Relaxed crystal structures

LaAgTi2O6 (R32), relaxed in r2SCANh:
{"group": "R32", "cell": {"a": 5.472, "c": 13.386}, "sites": [["La", "3a", 0, 0, 0], ["Ag", "3b", 0, 0, 0.5], ["Ti", "6c", 0, 0, 0.2497], ["O", "9d", 0.5522, 0, 0], ["O", "9e", 0.4531, 0, 0.5]]}

LaAgTi2O6 (R3), relaxed in r2SCANh:
{"group": "R3", "cell": {"a": 5.477, "c": 13.43}, "sites": [["La", "3a", 0, 0, 0.008], ["Ag", "3a", 0, 0, 0.5047], ["Ti", "3a", 0, 0, 0.2572], ["Ti", "3a", 0, 0, 0.7576], ["O", "9b", 0.5525, -0.0006, -0.0013], ["O", "9b", 0.453, 0.0007, 0.4983]]}

La2Bi2Ti3O12 (Aea2), relaxed in r2SCANh:
{"group": "Aea2", "cell": {"a": 5.433, "b": 33.052, "c": 5.412}, "sites": [["La", "8b", 1.0008, 0.0654, 0.015], ["Bi", "8b", -0.0237, 0.2116, -0.0527], ["Ti", "4a", 0, 0.5, 0.0153], ["Ti", "8b", 0.9997, 0.3718, 0.0136], ["O", "8b", 0.2502, -0.0086, 0.2662], ["O", "8b", 0.2624, 0.2501, 0.2259], ["O", "8b", 0.9425, 0.4426, 0.0162], ["O", "8b", 0.0539, 0.3194, 0.0247], ["O", "8b", 0.2521, 0.1209, 0.2672], ["O", "8b", 0.2489, 0.8891, 0.2661]]}

LaAgTi2O6 (Pc), relaxed in r2SCANh:
{"group": "Pc", "cell": {"a": 5.471, "b": 5.477, "c": 7.779, "beta": 90.02}, "sites": [["La", "2a", 0.02, -0.0039, 0.26], ["Ag", "2a", 0.5246, 0.4982, 0.2604], ["Ti", "2a", 0.5235, 0.0084, 0.0134], ["Ti", "2a", 0.0273, 0.5071, 0.0098], ["O", "2a", 0.5117, 0.9564, 0.2537], ["O", "2a", 0.0149, 0.5406, 0.2533], ["O", "2a", 0.7492, 0.2611, 0.0277], ["O", "2a", 0.2245, 0.2087, 0.0214], ["O", "2a", 0.8013, 0.7854, 0.9872], ["O", "2a", 0.2779, 0.7328, 0.979]]}

LaAgTi2O6 (P2/c), relaxed in r2SCANh:
{"group": "P2/c", "cell": {"a": 5.465, "b": 5.472, "c": 7.764, "beta": 90.09}, "sites": [["La", "2e", 0, 0.9956, 0.25], ["Ag", "2f", 0.5, 0.4977, 0.25], ["Ti", "2d", 0.5, 0, 0], ["Ti", "2c", 0, 0.5, 0], ["O", "2f", 0.5, 0.957, 0.25], ["O", "2e", 0, 0.5399, 0.25], ["O", "4g", 0.7374, 0.2624, 0.0237], ["O", "4g", 0.2132, 0.2132, 0.0169]]}

PbLaGaTiO6 (R3), relaxed in r2SCANh:
{"group": "R3", "cell": {"a": 5.529, "c": 13.455}, "sites": [["La", "3a", 0, 0, 0.008], ["Pb", "3a", 0, 0, 0.5071], ["Ti", "3a", 0, 0, 0.2593], ["Ga", "3a", 0, 0, 0.7598], ["O", "9b", 0.5515, -0.0042, 0.0124], ["O", "9b", 0.4637, 0.0012, 0.5129]]}

LaAlTiSnO6 (R3), relaxed in r2SCANh:
{"group": "R3", "cell": {"a": 5.449, "c": 13.464}, "sites": [["La", "3a", 0, 0, 0.992], ["Sn", "3a", 0, 0, 0.4729], ["Ti", "3a", 0, 0, 0.2445], ["Al", "3a", 0, 0, 0.7507], ["O", "9b", 0.5262, -0.0089, 1.0135], ["O", "9b", 0.4793, -0.0057, 0.506]]}

Pb4La4Ti7O24 (P3), relaxed in r2SCANh:
{"group": "P3", "cell": {"a": 5.552, "c": 17.83}, "sites": [["La", "1c", "2/3", "1/3", 0.543], ["La", "1b", "1/3", "2/3", 0.6695], ["Pb", "1a", 0, 0, 0.8006], ["Pb", "1c", "2/3", "1/3", 0.9272], ["Pb", "1b", "1/3", "2/3", 0.0541], ["La", "1a", 0, 0, 0.183], ["Pb", "1c", "2/3", "1/3", 0.322], ["La", "1b", "1/3", "2/3", 0.4464], ["Ti", "1a", 0, 0, 0.6017], ["Ti", "1c", "2/3", "1/3", 0.7355], ["Ti", "1b", "1/3", "2/3", 0.8629], ["Ti", "1a", 0, 0, -0.0105], ["Ti", "1c", "2/3", "1/3", 0.118], ["Ti", "1b", "1/3", "2/3", 0.2473], ["Ti", "1a", 0, 0, 0.3777], ["O", "3d", 0.2332, 0.3395, 0.5553], ["O", "3d", 0.775, 0.6574, 0.6716], ["O", "3d", 0.5314, -0.0057, 0.796], ["O", "3d", 0.1363, 0.3321, 0.9235], ["O", "3d", 0.8683, 0.6727, 0.0522], ["O", "3d", 0.4517, -0.0023, 0.1736], ["O", "3d", 0.1999, 0.3314, 0.2988], ["O", "3d", 0.7709, 0.6671, 0.425]]}

Pb4La4Ti7O24 (P1), relaxed in r2SCANh:
{"group": "P1", "cell": {"a": 5.572, "b": 5.548, "c": 17.856, "alpha": 89.81, "beta": 89.73, "gamma": 119.76}, "sites": [["La", "1a", 0.671, 0.335, 0.543], ["La", "1a", 0.3357, 0.6687, 0.6691], ["Pb", "1a", 0.029, 0.0182, 0.8005], ["Pb", "1a", 0.715, 0.3732, 0.928], ["Pb", "1a", 0.3663, 0.6883, 0.0567], ["La", "1a", 0.017, 0.0082, 0.1852], ["Pb", "1a", 0.6786, 0.3409, 0.3232], ["La", "1a", 0.3405, 0.6698, 0.4468], ["Ti", "1a", 0.0049, 0.0019, 0.602], ["Ti", "1a", 0.6758, 0.3404, 0.7355], ["Ti", "1a", 0.3549, 0.6816, 0.863], ["Ti", "1a", 0.0232, 0.0137, 0.9906], ["Ti", "1a", 0.685, 0.3409, 0.1193], ["Ti", "1a", 0.3458, 0.6724, 0.2487], ["Ti", "1a", 0.0101, 0.0042, 0.379], ["O", "1a", 0.2337, 0.3393, 0.5555], ["O", "1a", 0.6618, 0.8938, 0.556], ["O", "1a", 0.1069, 0.7655, 0.5562], ["O", "1a", 0.7669, 0.6487, 0.6713], ["O", "1a", 0.3272, 0.1097, 0.6731], ["O", "1a", 0.8734, 0.2205, 0.6712], ["O", "1a", 0.5063, 0.9808, 0.7955], ["O", "1a", -0.0152, 0.5153, 0.7971], ["O", "1a", 0.4497, 0.4627, 0.7961], ["O", "1a", 0.1298, 0.3153, 0.9256], ["O", "1a", 0.6504, 0.7989, 0.9257], ["O", "1a", 0.1591, 0.8284, 0.9227], ["O", "1a", 0.8474, 0.6386, 0.0495], ["O", "1a", 0.3194, 0.1615, 0.0543], ["O", "1a", 0.8075, 0.1088, 0.0588], ["O", "1a", 0.4501, 0.9873, 0.1765], ["O", "1a", -0.0012, 0.4541, 0.1768], ["O", "1a", 0.5409, 0.5383, 0.1735], ["O", "1a", 0.2027, 0.3221, 0.2984], ["O", "1a", 0.6746, 0.8614, 0.2999], ["O", "1a", 0.1393, 0.7924, 0.3032], ["O", "1a", 0.776, 0.669, 0.4262], ["O", "1a", 0.3381, 0.1066, 0.4268], ["O", "1a", 0.9033, 0.2322, 0.4254]]}

Pb4La4Ti7O24 (P-43m), relaxed in r2SCANh:
{"group": "P-43m", "cell": {"a": 7.858}, "sites": [["Ti", "1b", 0.5, 0.5, 0.5], ["Ti", "3c", 0, 0.5, 0.5], ["Ti", "3d", 0.5, 0, 0], ["La", "4e", 0.2134, 0.2134, 0.2134], ["Pb", "4e", 0.7421, 0.7421, 0.7421], ["O", "6f", 0.2623, 0, 0], ["O", "6g", 0.2495, 0.5, 0.5], ["O", "12h", 0.2515, 0.5, 0]]}

Pb4La4Ti7O24 (R3), relaxed in r2SCANh:
{"group": "R3", "cell": {"a": 11.134, "c": 13.746}, "sites": [["Ti", "3a", 0, 0, 0.508], ["Ti", "9b", 0.6684, 0.8338, 0.3389], ["Ti", "9b", 0.3274, 0.1647, 0.1696], ["La", "3a", 0, 0, 0.2169], ["La", "9b", 0.2967, 0.1507, 0.9343], ["Pb", "3a", 0, 0, 0.7684], ["Pb", "9b", 0.6581, 0.8302, 0.0926], ["O", "9b", 0.1781, 0.1143, 0.0839], ["O", "9b", 0.8285, 0.8993, 0.9001], ["O", "9b", 0.8326, 0.932, 0.406], ["O", "9b", 0.1668, 0.051, 0.5718], ["O", "9b", -0.0004, 0.2249, 0.2413], ["O", "9b", 0.9945, 0.7644, 0.7419], ["O", "9b", 0.0054, 0.7256, 0.243], ["O", "9b", 1.0044, 0.2715, 0.7395]]}

Pb4La4Ti7O24 (P-3), relaxed in r2SCANh:
{"group": "P-3", "cell": {"a": 5.554, "c": 17.877}, "sites": [["La", "2d", "1/3", "2/3", 0.0646], ["Pb", "2c", 0, 0, 0.201], ["Pb", "2d", "2/3", "1/3", 0.3312], ["La", "2d", "1/3", "2/3", 0.4512], ["Ti", "1a", 0, 0, 0], ["Ti", "2d", "2/3", "1/3", 0.1314], ["Ti", "2d", "1/3", "2/3", 0.2573], ["Ti", "2c", 0, 0, 0.3884], ["O", "6g", 0.878, 0.6591, 0.0582], ["O", "6g", 0.4632, 0.9921, 0.182], ["O", "6g", 0.202, 0.3384, 0.3132], ["O", "6g", 0.7724, 0.6651, 0.4359]]}

Pb4La4Ti7O24 (I4/mmm), relaxed in r2SCANh:
{"group": "I4/mmm", "cell": {"a": 3.857, "c": 67.856}, "sites": [["Pb", "4e", 0, 0, 0.339], ["Pb", "4e", 0, 0, 0.4031], ["La", "4e", 0, 0, 0.2692], ["La", "4e", 0, 0, 0.4685], ["Ti", "2a", 0, 0, 0], ["Ti", "4e", 0, 0, 0.0616], ["Ti", "4e", 0, 0, 0.126], ["Ti", "4e", 0, 0, 0.19], ["O", "4c", 0, 0.5, 0], ["O", "4d", 0, 0.5, 0.25], ["O", "4e", 0, 0, 0.0282], ["O", "4e", 0, 0, 0.0875], ["O", "4e", 0, 0, 0.1516], ["O", "4e", 0, 0, 0.2155], ["O", "8g", 0, 0.5, 0.0556], ["O", "8g", 0, 0.5, 0.1199], ["O", "8g", 0, 0.5, 0.1841]]}

Pb4La4Ti7O24 (I4/mmm), relaxed in r2SCANh:
{"group": "I4/mmm", "cell": {"a": 3.896, "c": 64.383}, "sites": [["La", "4e", 0, 0, 0.3446], ["Pb", "4e", 0, 0, 0.4084], ["La", "4e", 0, 0, 0.27], ["Pb", "4e", 0, 0, 0.4695], ["Ti", "2a", 0, 0, 0], ["Ti", "4e", 0, 0, 0.0615], ["Ti", "4e", 0, 0, 0.1232], ["Ti", "4e", 0, 0, 0.1868], ["O", "4c", 0, 0.5, 0], ["O", "4d", 0, 0.5, 0.25], ["O", "4e", 0, 0, 0.0306], ["O", "4e", 0, 0, 0.0918], ["O", "4e", 0, 0, 0.1522], ["O", "4e", 0, 0, 0.2138], ["O", "8g", 0, 0.5, 0.0614], ["O", "8g", 0, 0.5, 0.1237], ["O", "8g", 0, 0.5, 0.1809]]}

Pb4La4Ti7O24 (Cmce), relaxed in r2SCANh:
{"group": "Cmce", "cell": {"a": 5.449, "b": 68.022, "c": 5.459}, "sites": [["Pb", "8f", 0, 0.0971, 0.4974], ["Pb", "8f", 0, 0.1611, 0.5], ["La", "8f", 0, 0.0316, 0.501], ["La", "8f", 0, 0.2308, 0.5], ["Ti", "4a", 0, 0, 0], ["Ti", "8f", 0, 0.0619, 0.997], ["Ti", "8f", 0, 0.1262, 0.9995], ["Ti", "8f", 0, 0.1901, 0], ["O", "8e", 0.25, 0.0039, 0.25], ["O", "8e", 0.25, 0.0542, 0.25], ["O", "8e", 0.25, 0.1202, 0.25], ["O", "8e", 0.25, 0.1842, 0.25], ["O", "8e", 0.25, 0.25, 0.25], ["O", "8e", 0.25, 0.3157, 0.25], ["O", "8e", 0.25, 0.3799, 0.25], ["O", "8e", 0.25, 0.4423, 0.25], ["O", "8f", 0, 0.0278, 0.9461], ["O", "8f", 0, 0.0876, 0.0183], ["O", "8f", 0, 0.1519, 0.9989], ["O", "8f", 0, 0.2155, 0.0002]]}
